Relaxed structures: C2/c SrAl4O7(110) on P63/mmc MoS2(0001)

2 cells of SrAl4O7(110) on 10 of MoS2(0001), with [1-12] along [5-4-10]; the film is strained by +4.3% and −1.9% in the plane and −0.7% along its normal. The learned potential PET-MAD placed the film on the substrate, for up to three pairs of terminations. DFT then relaxed up to 6 Å on each side of the interface, with the rest of the substrate held and the rest of the film rigid, and the same atoms of each slab alone.

The interface (48 Al, 40 Mo, 84 O, 80 S and 12 Sr atoms), relaxed in r2SCAN+rVV10:
264
Lattice="-1.5874 8.2483 0 -9.5243 -5.4989 0 0 0 57.6" pbc="T T F"
S -7.938 -4.581 6.582
S -9.525 -1.832 6.582
S -6.351 -1.832 6.582
S -3.176 -1.832 6.582
S -7.938 0.918 6.582
S -4.763 0.918 6.582
S -1.589 0.918 6.582
S -6.351 3.667 6.582
S -3.176 3.667 6.582
S -1.589 6.417 6.582
Mo -9.527 -3.666 8.137
Mo -6.352 -3.666 8.137
Mo -7.939 -0.916 8.137
Mo -4.764 -0.916 8.137
Mo -1.59 -0.916 8.137
Mo -9.527 1.833 8.137
Mo -6.352 1.833 8.137
Mo -3.177 1.833 8.137
Mo -4.764 4.583 8.137
Mo -1.59 4.583 8.137
S -7.939 -4.58 9.693
S -9.526 -1.831 9.693
S -6.352 -1.831 9.693
S -3.177 -1.831 9.693
S -7.939 0.918 9.693
S -4.764 0.918 9.693
S -1.589 0.918 9.693
S -6.352 3.668 9.693
S -3.177 3.668 9.693
S -1.589 6.417 9.693
S -9.524 -3.666 12.743
S -6.35 -3.666 12.743
S -7.937 -0.917 12.743
S -4.762 -0.917 12.743
S -1.587 -0.916 12.743
S -9.524 1.833 12.743
S -6.35 1.833 12.743
S -3.175 1.833 12.743
S -4.762 4.582 12.743
S -1.587 4.582 12.743
Mo -7.937 -4.582 14.299
Mo -9.524 -1.833 14.299
Mo -6.35 -1.833 14.299
Mo -3.175 -1.833 14.299
Mo -7.937 0.916 14.299
Mo -4.762 0.916 14.299
Mo -1.587 0.916 14.299
Mo -6.35 3.666 14.299
Mo -3.175 3.666 14.299
Mo -1.587 6.415 14.299
S -9.524 -3.666 15.854
S -6.35 -3.666 15.854
S -7.937 -0.917 15.854
S -4.762 -0.917 15.854
S -1.587 -0.916 15.854
S -9.524 1.833 15.854
S -6.35 1.833 15.854
S -3.175 1.833 15.854
S -4.762 4.582 15.854
S -1.587 4.582 15.854
S -7.937 -4.582 18.944
S -9.524 -1.833 18.944
S -6.35 -1.833 18.944
S -3.175 -1.833 18.944
S -7.937 0.916 18.944
S -4.762 0.916 18.944
S -1.587 0.916 18.944
S -6.35 3.666 18.944
S -3.175 3.666 18.944
S -1.587 6.415 18.944
Mo -9.524 -3.666 20.5
Mo -6.35 -3.666 20.5
Mo -7.937 -0.917 20.5
Mo -4.762 -0.917 20.5
Mo -1.587 -0.916 20.5
Mo -9.524 1.833 20.5
Mo -6.35 1.833 20.5
Mo -3.175 1.833 20.5
Mo -4.762 4.582 20.5
Mo -1.587 4.582 20.5
S -7.937 -4.582 22.055
S -9.524 -1.833 22.055
S -6.35 -1.833 22.055
S -3.175 -1.833 22.055
S -7.937 0.916 22.055
S -4.762 0.916 22.055
S -1.587 0.916 22.055
S -6.35 3.666 22.055
S -3.175 3.666 22.055
S -1.587 6.415 22.055
S -9.54 -3.668 25.097
S -6.352 -3.66 25.081
S -7.929 -0.918 25.083
S -4.757 -0.914 25.144
S -1.603 -0.906 25.107
S -9.525 1.841 25.08
S -6.319 1.812 25.077
S -3.183 1.826 25.133
S -4.742 4.594 25.09
S -1.588 4.592 25.109
Mo -7.945 -4.582 26.635
Mo -9.505 -1.831 26.646
Mo -7.923 0.927 26.628
Mo -6.337 3.648 26.612
Mo -1.591 6.448 26.643
Mo -6.366 -1.836 26.659
Mo -4.777 0.92 26.69
Mo -1.584 0.91 26.68
Mo -3.18 3.672 26.666
Mo -4.752 6.405 26.68
S -9.509 -3.662 28.22
S -7.947 -0.884 28.193
S -9.507 1.844 28.201
S -6.36 1.845 28.21
S -3.173 1.841 28.226
S -7.924 4.544 28.162
S -4.776 4.552 28.194
S -1.552 4.624 28.177
S -3.164 7.334 28.24
S -4.79 -0.952 28.264
O -7.113 -2.248 30.595
Al -5.476 -1.802 30.642
O -3.184 4.553 30.612
Al -1.542 4.953 30.669
O -1.38 0.24 30.849
O -6.975 1.597 30.875
O -6.093 5.08 30.931
O -10.056 -1.866 30.999
Sr -2.62 2.092 31.399
Sr -8.167 3.5 31.35
Al -8.459 -2.023 31.698
O -5.171 -0.496 31.735
O -10.739 0.823 31.682
Al -4.528 4.85 31.689
Al -2.659 7.42 32.129
Al -6.644 0.558 32.171
O -8.139 -0.455 32.517
O -4.168 6.424 32.489
O -8.37 -3.453 32.664
O -4.471 3.427 32.662
Al -9.536 0.587 33.041
Al -3.965 -0.788 33.062
O -8.756 2.107 33.334
O -3.189 0.728 33.356
O -0.48 -0.274 33.692
O -6.059 1.113 33.734
Al -9.174 -4.263 33.951
Al -5.226 2.62 33.974
O -4.806 -1.612 34.32
O -10.373 -0.237 34.308
O -1.059 2.286 34.48
O -6.63 3.666 34.493
Al -2.592 1.399 34.833
Al -8.157 2.763 34.823
O -7.965 -4.428 35.284
Al -10.224 -1.652 35.292
O -3.991 2.453 35.282
Al -6.258 5.22 35.299
Sr -6.466 -0.303 35.758
Sr -2.497 6.571 35.758
O -8.623 -1.801 36.008
O -4.655 5.073 36.008
O -2.344 0.343 36.156
O -7.9 1.718 36.156
Al -7.685 -3.195 36.547
O -5.947 -2.87 36.528
Al -3.717 3.678 36.547
O -1.979 4.004 36.528
O -4.734 -0.31 37.746
Al -2.997 0.018 37.724
O -10.29 1.065 37.746
Al -8.553 1.392 37.724
O -8.341 -3.523 38.115
O -4.372 3.351 38.115
O -7.615 -0.001 38.265
O -3.646 6.872 38.265
Sr -9.774 -1.499 38.515
Sr -5.806 5.374 38.515
Al -6.011 -0.151 38.97
O -2.733 1.252 38.993
O -8.289 2.627 38.993
Al -2.042 6.723 38.97
Al -8.092 -4.558 39.467
Al -4.124 2.316 39.467
O -0.102 0.034 39.781
O -5.658 1.409 39.781
O -5.882 -1.583 39.924
O -1.913 5.291 39.924
Al -1.509 1.065 40.303
Al -7.065 2.44 40.303
O -0.684 2.579 40.56
O -6.24 3.954 40.56
O -7.507 -3.893 40.968
O -3.539 2.98 40.968
Al -6.683 -2.379 41.225
Al -2.714 4.494 41.225
O -2.31 0.269 41.605
O -7.866 1.644 41.605
O -8.089 -1.348 41.749
O -4.12 5.525 41.749
Al -9.625 -2.254 42.061
Al -5.656 4.62 42.061
O -5.458 -2.564 42.534
O -1.49 4.31 42.534
Al -2.181 -1.164 42.559
Al -7.737 0.211 42.559
Sr -3.975 1.563 43.014
Sr -9.531 2.938 43.014
O -6.132 0.065 43.264
O -2.164 6.939 43.264
O -9.378 -3.29 43.412
O -5.409 3.584 43.412
Al -5.194 -1.329 43.804
O -3.457 -1.004 43.784
O -9.012 0.371 43.784
Al -1.226 5.544 43.804
O -2.244 1.556 45.002
Al -0.506 1.883 44.98
O -7.799 2.93 45.002
Al -6.062 3.258 44.98
O -5.85 -1.657 45.371
O -1.881 5.217 45.371
O -9.092 -5.009 45.522
O -5.124 1.864 45.522
Sr -7.284 0.366 45.771
Sr -3.315 7.24 45.771
Al -3.521 1.726 46.225
Al -9.076 3.101 46.225
O -9.768 -2.392 46.261
O -5.8 4.481 46.261
Al -5.603 -2.698 46.717
Al -1.635 4.175 46.717
O -7.136 -3.593 47.029
O -3.168 3.28 47.029
O -3.375 0.311 47.203
O -8.931 1.686 47.203
Al -8.535 -2.561 47.58
Al -4.566 4.312 47.58
O -7.702 -1.039 47.797
O -3.734 5.835 47.797
O -5 -2.025 48.204
O -1.032 4.848 48.204
Al -4.203 -0.512 48.462
Al -9.759 0.863 48.462
O -9.312 -3.364 48.894
O -5.343 3.51 48.894
O -5.563 0.525 49.095
O -1.595 7.399 49.095
Al -7.067 -0.534 49.366
Al -3.099 6.34 49.366
O -2.958 -0.766 49.783
O -8.514 0.609 49.783
Al -9.157 -4.764 49.9
Al -5.189 2.11 49.9
Sr -1.386 3.591 50.354
Sr -6.942 4.966 50.354
O -6.849 -1.61 50.636
O -3.58 1.944 50.578
O -9.136 3.319 50.578
O -2.88 5.263 50.636
Al -2.542 0.629 50.686
Al -8.098 2.004 50.686
O -0.945 1.002 51.052
O -6.5 2.377 51.052

The strained slab of C2/c SrAl4O7(110) alone (48 Al, 84 O and 12 Sr atoms), relaxed in r2SCAN+rVV10:
144
Lattice="-1.5874 8.2483 0 -9.5243 -5.4989 0 0 0 33.6" pbc="T T F"
O -7.217 -2.319 6.516
O -3.249 4.554 6.516
Al -5.626 -1.957 6.898
O -1.332 0.28 6.93
O -6.888 1.654 6.93
Al -1.657 4.917 6.897
O -10.137 -1.889 6.991
O -6.168 4.984 6.991
Sr -2.8 1.967 7.217
Sr -8.356 3.341 7.217
Al -8.527 -2.055 7.67
Al -4.559 4.818 7.67
O -5.212 -0.552 7.784
O -1.243 6.321 7.784
Al -6.658 0.587 8.204
Al -2.69 7.461 8.204
O -8.16 -0.469 8.478
O -4.191 6.405 8.478
O -8.373 -3.453 8.679
O -4.405 3.42 8.679
Al -3.965 -0.802 9.102
Al -9.521 0.572 9.102
O -3.17 0.712 9.358
O -8.726 2.087 9.358
O -6.026 1.096 9.767
O -2.058 7.97 9.767
Al -9.16 -4.258 9.986
Al -5.192 2.616 9.986
O -4.796 -1.629 10.358
O -10.352 -0.255 10.358
O -1.034 2.276 10.53
O -6.59 3.651 10.53
Al -2.567 1.382 10.848
Al -8.123 2.757 10.847
O -7.929 -4.426 11.302
Al -10.206 -1.67 11.339
O -3.96 2.447 11.302
Al -6.237 5.203 11.339
Sr -6.445 -0.31 11.793
Sr -2.477 6.563 11.793
O -8.602 -1.809 12.043
O -4.634 5.065 12.043
O -2.324 0.335 12.191
O -7.879 1.71 12.191
Al -7.665 -3.203 12.582
O -5.927 -2.877 12.563
Al -3.696 3.671 12.582
O -1.958 3.996 12.563
O -4.714 -0.318 13.78
Al -2.976 0.01 13.759
O -10.27 1.057 13.78
Al -8.532 1.385 13.759
O -8.32 -3.531 14.15
O -4.351 3.343 14.15
O -7.594 -0.009 14.3
O -3.626 6.864 14.3
Sr -9.754 -1.507 14.55
Sr -5.785 5.367 14.55
Al -5.99 -0.159 15.005
O -2.712 1.245 15.028
O -8.268 2.619 15.028
Al -2.022 6.715 15.005
Al -8.071 -4.566 15.501
Al -4.103 2.308 15.501
O -0.082 0.026 15.815
O -5.638 1.401 15.815
O -5.861 -1.591 15.959
O -1.893 5.283 15.959
Al -1.489 1.057 16.338
Al -7.044 2.432 16.338
O -0.664 2.572 16.595
O -6.219 3.946 16.595
O -7.486 -3.901 17.003
O -3.518 2.972 17.003
Al -6.662 -2.387 17.259
Al -2.693 4.486 17.259
O -2.289 0.261 17.64
O -7.845 1.636 17.64
O -8.068 -1.356 17.783
O -4.099 5.518 17.783
Al -9.604 -2.262 18.096
Al -5.635 4.612 18.096
O -5.437 -2.571 18.569
Al -2.16 -1.171 18.594
Al -7.716 0.203 18.594
O -1.469 4.302 18.569
Sr -3.954 1.555 19.049
Sr -9.51 2.93 19.049
O -6.112 0.057 19.299
O -2.143 6.931 19.299
O -9.357 -3.298 19.447
O -5.389 3.576 19.447
Al -5.174 -1.337 19.838
O -3.436 -1.012 19.819
O -8.992 0.363 19.819
Al -1.205 5.536 19.838
O -2.223 1.548 21.037
Al -0.486 1.876 21.015
O -7.779 2.922 21.037
Al -6.042 3.251 21.015
O -5.829 -1.665 21.406
O -1.861 5.209 21.406
O -9.072 -5.017 21.556
O -5.103 1.856 21.556
Sr -7.263 0.359 21.806
Sr -3.294 7.232 21.806
O -9.747 -2.4 22.296
Al -3.5 1.718 22.259
Al -9.056 3.093 22.259
O -5.779 4.474 22.296
Al -5.582 -2.706 22.752
Al -1.614 4.167 22.752
O -7.115 -3.601 23.064
O -3.147 3.272 23.064
O -3.354 0.303 23.238
O -8.91 1.678 23.238
Al -8.514 -2.569 23.615
Al -4.546 4.305 23.615
O -7.681 -1.047 23.832
O -3.713 5.827 23.832
O -4.98 -2.033 24.239
O -1.011 4.84 24.239
Al -4.182 -0.52 24.497
Al -9.738 0.855 24.497
O -9.291 -3.372 24.929
O -5.322 3.502 24.929
O -5.542 0.518 25.13
O -1.574 7.391 25.13
Al -7.047 -0.541 25.4
Al -3.078 6.332 25.4
O -2.937 -0.774 25.818
O -8.493 0.601 25.818
Al -9.136 -4.771 25.935
Al -5.168 2.102 25.935
Sr -1.365 3.584 26.389
Sr -6.921 4.958 26.389
O -3.56 1.936 26.613
O -9.116 3.311 26.613
O -6.828 -1.618 26.671
Al -2.521 0.622 26.721
Al -8.077 1.996 26.721
O -2.86 5.256 26.671
O -0.924 0.994 27.087
O -6.48 2.369 27.087
